Relaxed structures from a DFT study of HI adsorbed on bare Ru(0001)

They can include metastable forms and reference structures, such as a clean host or a free molecule. Learned potentials proposed many of the starting structures, and made any amorphous part.

A slab (HIRu64), relaxed in r2SCAN+rVV10 with the first 32 atoms held:
66
Lattice="10.788 0 0 -5.394 9.3427 0 0 0 23" pbc="T T F"
Ru 0 1.557 5
Ru 2.697 1.557 5
Ru 5.394 1.557 5
Ru 8.091 1.557 5
Ru -1.349 3.893 5
Ru 1.349 3.893 5
Ru 4.045 3.893 5
Ru 6.743 3.893 5
Ru -2.697 6.229 5
Ru 0 6.229 5
Ru 2.697 6.229 5
Ru 5.394 6.229 5
Ru -4.045 8.564 5
Ru -1.349 8.564 5
Ru 1.349 8.564 5
Ru 4.045 8.564 5
Ru 1.349 0.779 7.126
Ru 4.045 0.779 7.126
Ru 6.743 0.779 7.126
Ru 9.44 0.779 7.126
Ru 0 3.114 7.126
Ru 2.697 3.114 7.126
Ru 5.394 3.114 7.126
Ru 8.091 3.114 7.126
Ru -1.349 5.45 7.126
Ru 1.349 5.45 7.126
Ru 4.045 5.45 7.126
Ru 6.743 5.45 7.126
Ru -2.697 7.786 7.126
Ru 0 7.786 7.126
Ru 2.697 7.786 7.126
Ru 5.394 7.786 7.126
Ru 0.004 1.55 9.245
Ru 2.71 1.551 9.247
Ru 5.398 1.55 9.243
Ru 8.105 1.551 9.245
Ru -1.349 3.896 9.236
Ru 1.357 3.893 9.247
Ru 4.06 3.894 9.248
Ru 6.752 3.884 9.249
Ru 2.704 6.222 9.242
Ru 5.399 6.226 9.248
Ru -4.037 8.547 9.24
Ru -1.342 8.561 9.248
Ru 1.357 8.559 9.245
Ru 4.056 8.562 9.244
Ru -2.682 6.227 9.254
Ru 0.011 6.221 9.25
Ru 4.082 0.75 11.295
Ru 1.352 0.756 11.302
Ru 6.742 0.784 11.291
Ru 9.413 0.758 11.293
Ru -0.011 3.121 11.302
Ru 2.701 3.115 11.347
Ru 5.438 3.097 11.316
Ru 8.077 3.112 11.286
Ru -1.352 5.458 11.292
Ru 1.351 5.489 11.296
Ru 4.056 5.488 11.318
Ru 6.763 5.455 11.294
Ru -2.684 7.772 11.291
Ru 0.005 7.786 11.295
Ru 2.704 7.777 11.291
Ru 5.39 7.767 11.288
H 4.108 3.911 12.342
I 1.262 2.292 13.53

A slab (HIRu64), relaxed in r2SCAN+rVV10 with the first 32 atoms held:
66
Lattice="10.788 0 0 -5.394 9.3427 0 0 0 23" pbc="T T F"
Ru 0 1.557 5
Ru 2.697 1.557 5
Ru 5.394 1.557 5
Ru 8.091 1.557 5
Ru -1.349 3.893 5
Ru 1.349 3.893 5
Ru 4.045 3.893 5
Ru 6.743 3.893 5
Ru -2.697 6.229 5
Ru 0 6.229 5
Ru 2.697 6.229 5
Ru 5.394 6.229 5
Ru -4.045 8.564 5
Ru -1.349 8.564 5
Ru 1.349 8.564 5
Ru 4.045 8.564 5
Ru 1.349 0.779 7.126
Ru 4.045 0.779 7.126
Ru 6.743 0.779 7.126
Ru 9.44 0.779 7.126
Ru 0 3.114 7.126
Ru 2.697 3.114 7.126
Ru 5.394 3.114 7.126
Ru 8.091 3.114 7.126
Ru -1.349 5.45 7.126
Ru 1.349 5.45 7.126
Ru 4.045 5.45 7.126
Ru 6.743 5.45 7.126
Ru -2.697 7.786 7.126
Ru 0 7.786 7.126
Ru 2.697 7.786 7.126
Ru 5.394 7.786 7.126
Ru 0.008 1.554 9.242
Ru 5.395 1.555 9.238
Ru -1.35 3.894 9.238
Ru 4.064 3.894 9.247
Ru 0.012 6.221 9.247
Ru 2.704 6.217 9.241
Ru 5.398 6.226 9.249
Ru -4.038 8.549 9.24
Ru -1.342 8.562 9.245
Ru 2.711 1.549 9.251
Ru 8.104 1.551 9.254
Ru 1.356 3.895 9.251
Ru 6.752 3.882 9.251
Ru -2.684 6.226 9.253
Ru 1.357 8.56 9.251
Ru 4.056 8.563 9.251
Ru 1.354 0.756 11.305
Ru 4.081 0.755 11.293
Ru 6.731 0.787 11.316
Ru 9.432 0.764 11.314
Ru -0.012 3.124 11.307
Ru 2.718 3.12 11.309
Ru 5.417 3.112 11.29
Ru 8.08 3.124 11.292
Ru 6.748 5.447 11.293
Ru -1.352 5.461 11.29
Ru 1.353 5.483 11.297
Ru 4.06 5.463 11.29
Ru -2.686 7.772 11.29
Ru -0.007 7.779 11.295
Ru 2.701 7.765 11.313
Ru 5.402 7.762 11.29
H 8.087 0.002 12.386
I 1.338 2.333 13.518

A slab (HIRu64), relaxed in r2SCAN+rVV10 with the first 32 atoms held:
66
Lattice="10.788 0 0 -5.394 9.3427 0 0 0 23" pbc="T T F"
Ru 0 1.557 5
Ru 2.697 1.557 5
Ru 5.394 1.557 5
Ru 8.091 1.557 5
Ru -1.349 3.893 5
Ru 1.349 3.893 5
Ru 4.045 3.893 5
Ru 6.743 3.893 5
Ru -2.697 6.229 5
Ru 0 6.229 5
Ru 2.697 6.229 5
Ru 5.394 6.229 5
Ru -4.045 8.564 5
Ru -1.349 8.564 5
Ru 1.349 8.564 5
Ru 4.045 8.564 5
Ru 1.349 0.779 7.126
Ru 4.045 0.779 7.126
Ru 6.743 0.779 7.126
Ru 9.44 0.779 7.126
Ru 0 3.114 7.126
Ru 2.697 3.114 7.126
Ru 5.394 3.114 7.126
Ru 8.091 3.114 7.126
Ru -1.349 5.45 7.126
Ru 1.349 5.45 7.126
Ru 4.045 5.45 7.126
Ru 6.743 5.45 7.126
Ru -2.697 7.786 7.126
Ru 0 7.786 7.126
Ru 2.697 7.786 7.126
Ru 5.394 7.786 7.126
Ru 0.005 1.555 9.241
Ru 2.708 1.552 9.248
Ru 5.402 1.551 9.25
Ru 1.359 3.887 9.239
Ru 6.751 3.888 9.245
Ru -2.688 6.225 9.25
Ru 0.012 6.224 9.247
Ru 2.704 6.225 9.246
Ru -4.036 8.557 9.248
Ru -1.339 8.559 9.242
Ru 1.359 8.557 9.248
Ru 4.056 8.559 9.239
Ru 8.103 1.55 9.253
Ru -1.336 3.887 9.253
Ru 4.054 3.887 9.254
Ru 5.404 6.224 9.254
Ru 1.367 0.768 11.337
Ru 4.077 0.777 11.291
Ru 6.75 0.771 11.297
Ru 9.415 0.784 11.293
Ru -0.018 3.133 11.293
Ru 2.725 3.134 11.293
Ru 5.396 3.108 11.298
Ru 8.102 3.108 11.299
Ru -1.338 5.448 11.297
Ru 1.354 5.441 11.298
Ru 4.045 5.45 11.298
Ru 6.749 5.452 11.297
Ru -2.68 7.759 11.291
Ru 0 7.786 11.299
Ru 2.708 7.786 11.298
Ru 5.391 7.752 11.293
I 1.097 0.934 13.988
H 2.421 0.183 14.629

A slab (HIRu64), relaxed in r2SCAN+rVV10 with the first 32 atoms held:
66
Lattice="10.788 0 0 -5.394 9.3427 0 0 0 23" pbc="T T F"
Ru 0 1.557 5
Ru 2.697 1.557 5
Ru 5.394 1.557 5
Ru 8.091 1.557 5
Ru -1.349 3.893 5
Ru 1.349 3.893 5
Ru 4.045 3.893 5
Ru 6.743 3.893 5
Ru -2.697 6.229 5
Ru 0 6.229 5
Ru 2.697 6.229 5
Ru 5.394 6.229 5
Ru -4.045 8.564 5
Ru -1.349 8.564 5
Ru 1.349 8.564 5
Ru 4.045 8.564 5
Ru 1.349 0.779 7.126
Ru 4.045 0.779 7.126
Ru 6.743 0.779 7.126
Ru 9.44 0.779 7.126
Ru 0 3.114 7.126
Ru 2.697 3.114 7.126
Ru 5.394 3.114 7.126
Ru 8.091 3.114 7.126
Ru -1.349 5.45 7.126
Ru 1.349 5.45 7.126
Ru 4.045 5.45 7.126
Ru 6.743 5.45 7.126
Ru -2.697 7.786 7.126
Ru 0 7.786 7.126
Ru 2.697 7.786 7.126
Ru 5.394 7.786 7.126
Ru 2.705 1.547 9.25
Ru 8.096 1.548 9.25
Ru 0.009 1.552 9.235
Ru -1.339 3.892 9.243
Ru 1.361 3.894 9.242
Ru 4.057 3.885 9.248
Ru -2.687 6.223 9.245
Ru 0.012 6.225 9.238
Ru 2.705 6.225 9.248
Ru 5.405 6.223 9.247
Ru -1.335 8.561 9.239
Ru 1.359 8.559 9.242
Ru 4.052 8.557 9.244
Ru 5.404 1.551 9.253
Ru 6.75 3.887 9.251
Ru -4.034 8.561 9.253
Ru 4.072 0.778 11.291
Ru 6.731 0.768 11.292
Ru 9.422 0.763 11.321
Ru 0.013 3.141 11.303
Ru 2.733 3.126 11.285
Ru 5.399 3.108 11.296
Ru 8.068 3.13 11.284
Ru 4.051 5.448 11.291
Ru 6.751 5.434 11.294
Ru -1.351 5.466 11.285
Ru 1.358 5.464 11.287
Ru 5.369 7.735 11.312
Ru -2.642 7.752 11.315
Ru 0 7.782 11.294
Ru 2.706 7.774 11.289
Ru 1.357 0.792 11.368
H -3.974 8.491 12.312
I -0.088 1.681 13.543

A slab (HIRu64), relaxed in rev-vdW-DF2 with the first 32 atoms held:
66
Lattice="10.8452 0 0 -5.4226 9.3922 0 0 0 23.1219" pbc="T T F"
Ru 0 1.565 5.027
Ru 2.711 1.565 5.027
Ru 5.423 1.565 5.027
Ru 8.134 1.565 5.027
Ru -1.356 3.914 5.027
Ru 1.356 3.914 5.027
Ru 4.066 3.914 5.027
Ru 6.779 3.914 5.027
Ru -2.711 6.262 5.027
Ru 0 6.262 5.027
Ru 2.711 6.262 5.027
Ru 5.423 6.262 5.027
Ru -4.066 8.609 5.027
Ru -1.356 8.609 5.027
Ru 1.356 8.609 5.027
Ru 4.066 8.609 5.027
Ru 1.356 0.783 7.164
Ru 4.066 0.783 7.164
Ru 6.779 0.783 7.164
Ru 9.49 0.783 7.164
Ru 0 3.131 7.164
Ru 2.711 3.131 7.164
Ru 5.423 3.131 7.164
Ru 8.134 3.131 7.164
Ru -1.356 5.479 7.164
Ru 1.356 5.479 7.164
Ru 4.066 5.479 7.164
Ru 6.779 5.479 7.164
Ru -2.711 7.827 7.164
Ru 0 7.827 7.164
Ru 2.711 7.827 7.164
Ru 5.423 7.827 7.164
Ru 0.002 1.565 9.289
Ru 2.722 1.561 9.297
Ru 5.428 1.561 9.297
Ru 8.144 1.559 9.301
Ru -1.345 3.908 9.3
Ru 1.364 3.909 9.287
Ru 4.074 3.908 9.301
Ru 6.785 3.91 9.292
Ru -2.704 6.26 9.297
Ru 0.01 6.258 9.295
Ru 2.716 6.259 9.293
Ru 5.43 6.259 9.301
Ru -4.058 8.603 9.296
Ru -1.348 8.605 9.29
Ru 1.364 8.603 9.295
Ru 4.075 8.605 9.287
Ru 1.374 0.772 11.393
Ru 4.095 0.78 11.354
Ru 6.783 0.776 11.358
Ru 9.462 0.79 11.356
Ru 5.424 3.126 11.358
Ru 8.142 3.127 11.36
Ru -0.018 3.152 11.355
Ru 2.737 3.151 11.354
Ru -1.347 5.478 11.357
Ru 1.36 5.47 11.359
Ru 4.065 5.48 11.359
Ru 6.783 5.481 11.358
Ru -2.694 7.804 11.354
Ru -0.001 7.828 11.36
Ru 2.721 7.828 11.359
Ru 5.418 7.794 11.354
I 0.952 0.994 14.031
H 2.212 0.188 14.786

A slab (HIRu64), relaxed in vdW-DF2 with the first 32 atoms held:
66
Lattice="11.1785 0 0 -5.5893 9.6809 0 0 0 23.8326" pbc="T T F"
Ru 0 1.613 5.181
Ru 2.795 1.613 5.181
Ru 5.589 1.613 5.181
Ru 8.384 1.613 5.181
Ru -1.398 4.034 5.181
Ru 1.398 4.034 5.181
Ru 4.191 4.034 5.181
Ru 6.987 4.034 5.181
Ru -2.795 6.455 5.181
Ru 0 6.455 5.181
Ru 2.795 6.455 5.181
Ru 5.589 6.455 5.181
Ru -4.191 8.874 5.181
Ru -1.398 8.874 5.181
Ru 1.398 8.874 5.181
Ru 4.191 8.874 5.181
Ru 1.398 0.807 7.384
Ru 4.191 0.807 7.384
Ru 6.987 0.807 7.384
Ru 9.782 0.807 7.384
Ru 0 3.227 7.384
Ru 2.795 3.227 7.384
Ru 5.589 3.227 7.384
Ru 8.384 3.227 7.384
Ru -1.398 5.647 7.384
Ru 1.398 5.647 7.384
Ru 4.191 5.647 7.384
Ru 6.987 5.647 7.384
Ru -2.795 8.068 7.384
Ru 0 8.068 7.384
Ru 2.795 8.068 7.384
Ru 5.589 8.068 7.384
Ru 0.005 1.61 9.582
Ru 2.801 1.609 9.587
Ru 5.594 1.609 9.582
Ru 8.393 1.608 9.584
Ru -1.388 4.029 9.584
Ru 1.405 4.028 9.572
Ru 4.198 4.029 9.585
Ru 6.993 4.031 9.576
Ru -2.788 6.453 9.582
Ru 0.009 6.451 9.579
Ru 2.799 6.452 9.578
Ru 5.597 6.451 9.584
Ru -4.185 8.872 9.588
Ru -1.391 8.871 9.575
Ru 1.405 8.868 9.58
Ru 4.2 8.871 9.572
Ru 4.223 0.805 11.698
Ru 6.992 0.8 11.704
Ru 9.754 0.811 11.699
Ru -0.019 3.248 11.698
Ru 5.59 3.222 11.704
Ru 8.392 3.222 11.704
Ru 2.82 3.252 11.699
Ru -1.388 5.647 11.704
Ru 1.401 5.637 11.705
Ru 4.19 5.648 11.704
Ru 6.991 5.649 11.704
Ru -2.776 8.041 11.698
Ru 5.58 8.034 11.698
Ru -0.002 8.069 11.706
Ru 2.805 8.069 11.705
Ru 1.413 0.798 11.765
I 1.153 0.944 14.639
H 2.511 0.223 15.27

A slab (HIRu64), relaxed in RPBE with the first 32 atoms held:
66
Lattice="10.939 0 0 -5.4695 9.4735 0 0 0 23.322" pbc="T T F"
Ru 0 1.579 5.07
Ru 2.735 1.579 5.07
Ru 5.47 1.579 5.07
Ru 8.204 1.579 5.07
Ru -1.368 3.947 5.07
Ru 1.368 3.947 5.07
Ru 4.102 3.947 5.07
Ru 6.837 3.947 5.07
Ru -2.735 6.316 5.07
Ru 0 6.316 5.07
Ru 2.735 6.316 5.07
Ru 5.469 6.316 5.07
Ru -4.102 8.684 5.07
Ru -1.368 8.684 5.07
Ru 1.368 8.684 5.07
Ru 4.102 8.684 5.07
Ru 1.368 0.79 7.226
Ru 4.102 0.79 7.226
Ru 6.837 0.79 7.226
Ru 9.572 0.79 7.226
Ru 0 3.158 7.226
Ru 2.735 3.158 7.226
Ru 5.469 3.158 7.226
Ru 8.204 3.158 7.226
Ru -1.368 5.526 7.226
Ru 1.368 5.526 7.226
Ru 4.102 5.526 7.226
Ru 6.837 5.526 7.226
Ru -2.735 7.895 7.226
Ru 0 7.895 7.226
Ru 2.735 7.895 7.226
Ru 5.47 7.895 7.226
Ru 0.005 1.576 9.374
Ru 2.743 1.574 9.381
Ru 5.476 1.574 9.378
Ru 8.215 1.572 9.38
Ru -1.356 3.942 9.381
Ru 1.376 3.941 9.368
Ru 4.109 3.942 9.381
Ru 6.844 3.943 9.373
Ru -2.727 6.313 9.378
Ru 0.01 6.312 9.375
Ru 2.74 6.313 9.374
Ru 5.478 6.312 9.381
Ru -4.093 8.68 9.381
Ru -1.36 8.68 9.371
Ru 1.376 8.678 9.375
Ru 4.112 8.68 9.368
Ru 4.133 0.787 11.446
Ru 9.546 0.794 11.448
Ru -0.018 3.178 11.448
Ru 2.76 3.18 11.448
Ru -2.717 7.87 11.447
Ru 5.463 7.862 11.448
Ru 1.385 0.779 11.512
Ru 6.843 0.782 11.451
Ru 5.471 3.153 11.451
Ru 8.213 3.153 11.452
Ru -1.358 5.525 11.451
Ru 1.371 5.518 11.452
Ru 4.101 5.527 11.451
Ru 6.842 5.528 11.451
Ru 0 7.895 11.453
Ru 2.744 7.895 11.452
I 1.048 0.973 14.231
H 2.347 0.234 14.97

A slab (HIRu64), relaxed in rev-vdW-DF2 with the first 32 atoms held:
66
Lattice="10.8452 0 0 -5.4226 9.3922 0 0 0 23.1219" pbc="T T F"
Ru 0 1.565 5.027
Ru 2.711 1.565 5.027
Ru 5.423 1.565 5.027
Ru 8.134 1.565 5.027
Ru -1.356 3.914 5.027
Ru 1.356 3.914 5.027
Ru 4.066 3.914 5.027
Ru 6.779 3.914 5.027
Ru -2.711 6.262 5.027
Ru 0 6.262 5.027
Ru 2.711 6.262 5.027
Ru 5.423 6.262 5.027
Ru -4.066 8.609 5.027
Ru -1.356 8.609 5.027
Ru 1.356 8.609 5.027
Ru 4.066 8.609 5.027
Ru 1.356 0.783 7.164
Ru 4.066 0.783 7.164
Ru 6.779 0.783 7.164
Ru 9.49 0.783 7.164
Ru 0 3.131 7.164
Ru 2.711 3.131 7.164
Ru 5.423 3.131 7.164
Ru 8.134 3.131 7.164
Ru -1.356 5.479 7.164
Ru 1.356 5.479 7.164
Ru 4.066 5.479 7.164
Ru 6.779 5.479 7.164
Ru -2.711 7.827 7.164
Ru 0 7.827 7.164
Ru 2.711 7.827 7.164
Ru 5.423 7.827 7.164
Ru 0.006 1.562 9.291
Ru 2.725 1.558 9.3
Ru 5.422 1.564 9.286
Ru 8.146 1.561 9.301
Ru -1.359 3.916 9.286
Ru 1.362 3.917 9.299
Ru 4.084 3.916 9.295
Ru 6.786 3.904 9.298
Ru -2.699 6.26 9.3
Ru 0.01 6.254 9.294
Ru 2.717 6.25 9.289
Ru 5.425 6.26 9.297
Ru -4.061 8.595 9.288
Ru -1.351 8.609 9.292
Ru 1.363 8.606 9.298
Ru 4.077 8.609 9.298
Ru 1.36 0.759 11.366
Ru 4.103 0.759 11.355
Ru 6.765 0.792 11.376
Ru 9.48 0.769 11.374
Ru -0.016 3.143 11.369
Ru 2.733 3.138 11.37
Ru 5.444 3.129 11.351
Ru 8.123 3.141 11.353
Ru -1.359 5.489 11.351
Ru 1.359 5.514 11.358
Ru 4.08 5.492 11.352
Ru 6.783 5.477 11.354
Ru -2.702 7.815 11.351
Ru -0.008 7.821 11.356
Ru 2.714 7.806 11.373
Ru 5.43 7.806 11.352
H 8.128 0.002 12.453
I 1.348 2.346 13.581

A slab (HIRu64), relaxed in vdW-DF2 with the first 32 atoms held:
66
Lattice="11.1785 0 0 -5.5893 9.6809 0 0 0 23.8326" pbc="T T F"
Ru 0 1.613 5.181
Ru 2.795 1.613 5.181
Ru 5.589 1.613 5.181
Ru 8.384 1.613 5.181
Ru -1.398 4.034 5.181
Ru 1.398 4.034 5.181
Ru 4.191 4.034 5.181
Ru 6.987 4.034 5.181
Ru -2.795 6.455 5.181
Ru 0 6.455 5.181
Ru 2.795 6.455 5.181
Ru 5.589 6.455 5.181
Ru -4.191 8.874 5.181
Ru -1.398 8.874 5.181
Ru 1.398 8.874 5.181
Ru 4.191 8.874 5.181
Ru 1.398 0.807 7.384
Ru 4.191 0.807 7.384
Ru 6.987 0.807 7.384
Ru 9.782 0.807 7.384
Ru 0 3.227 7.384
Ru 2.795 3.227 7.384
Ru 5.589 3.227 7.384
Ru 8.384 3.227 7.384
Ru -1.398 5.647 7.384
Ru 1.398 5.647 7.384
Ru 4.191 5.647 7.384
Ru 6.987 5.647 7.384
Ru -2.795 8.068 7.384
Ru 0 8.068 7.384
Ru 2.795 8.068 7.384
Ru 5.589 8.068 7.384
Ru 0.007 1.611 9.578
Ru 2.807 1.606 9.588
Ru 5.588 1.612 9.569
Ru 8.396 1.609 9.586
Ru -1.4 4.035 9.575
Ru 1.403 4.037 9.586
Ru 4.207 4.035 9.585
Ru 6.994 4.024 9.583
Ru 0.01 6.447 9.577
Ru 2.8 6.443 9.573
Ru -2.782 6.453 9.585
Ru 5.591 6.453 9.582
Ru -4.186 8.861 9.577
Ru -1.393 8.874 9.576
Ru 1.404 8.871 9.584
Ru 4.201 8.873 9.583
Ru 1.4 0.78 11.714
Ru 4.235 0.78 11.697
Ru 6.967 0.819 11.727
Ru 9.773 0.793 11.719
Ru -0.019 3.239 11.716
Ru 2.819 3.235 11.718
Ru 5.614 3.222 11.697
Ru 8.372 3.24 11.699
Ru 6.991 5.645 11.698
Ru -1.4 5.659 11.697
Ru 1.401 5.689 11.7
Ru 4.205 5.664 11.698
Ru 2.799 8.04 11.723
Ru 5.598 8.044 11.698
Ru -2.784 8.054 11.697
Ru -0.011 8.06 11.701
H 8.376 0.001 12.779
I 1.389 2.418 14.062

A slab (HIRu64), relaxed in RPBE with the first 32 atoms held:
66
Lattice="10.939 0 0 -5.4695 9.4735 0 0 0 23.322" pbc="T T F"
Ru 0 1.579 5.07
Ru 2.735 1.579 5.07
Ru 5.47 1.579 5.07
Ru 8.204 1.579 5.07
Ru -1.368 3.947 5.07
Ru 1.368 3.947 5.07
Ru 4.102 3.947 5.07
Ru 6.837 3.947 5.07
Ru -2.735 6.316 5.07
Ru 0 6.316 5.07
Ru 2.735 6.316 5.07
Ru 5.469 6.316 5.07
Ru -4.102 8.684 5.07
Ru -1.368 8.684 5.07
Ru 1.368 8.684 5.07
Ru 4.102 8.684 5.07
Ru 1.368 0.79 7.226
Ru 4.102 0.79 7.226
Ru 6.837 0.79 7.226
Ru 9.572 0.79 7.226
Ru 0 3.158 7.226
Ru 2.735 3.158 7.226
Ru 5.469 3.158 7.226
Ru 8.204 3.158 7.226
Ru -1.368 5.526 7.226
Ru 1.368 5.526 7.226
Ru 4.102 5.526 7.226
Ru 6.837 5.526 7.226
Ru -2.735 7.895 7.226
Ru 0 7.895 7.226
Ru 2.735 7.895 7.226
Ru 5.47 7.895 7.226
Ru 0.007 1.576 9.373
Ru 2.748 1.571 9.382
Ru 5.469 1.577 9.366
Ru 8.217 1.574 9.381
Ru -1.369 3.948 9.368
Ru 4.118 3.949 9.378
Ru 6.845 3.937 9.379
Ru 1.374 3.95 9.381
Ru -2.722 6.314 9.38
Ru 0.011 6.308 9.374
Ru 2.741 6.304 9.37
Ru 5.472 6.314 9.378
Ru -4.096 8.671 9.371
Ru -1.362 8.683 9.373
Ru 1.374 8.68 9.378
Ru 4.112 8.683 9.378
Ru 4.139 0.765 11.447
Ru 5.493 3.156 11.444
Ru 8.191 3.169 11.446
Ru -1.372 5.538 11.444
Ru 4.116 5.54 11.445
Ru 6.841 5.524 11.446
Ru -2.724 7.88 11.444
Ru -0.009 7.888 11.448
Ru 5.477 7.871 11.445
Ru 1.372 0.768 11.463
Ru 6.826 0.796 11.47
Ru 9.559 0.774 11.468
Ru -0.013 3.168 11.466
Ru 2.755 3.164 11.467
Ru 1.371 5.562 11.451
Ru 2.738 7.877 11.467
H 8.197 0 12.539
I 1.358 2.367 13.713
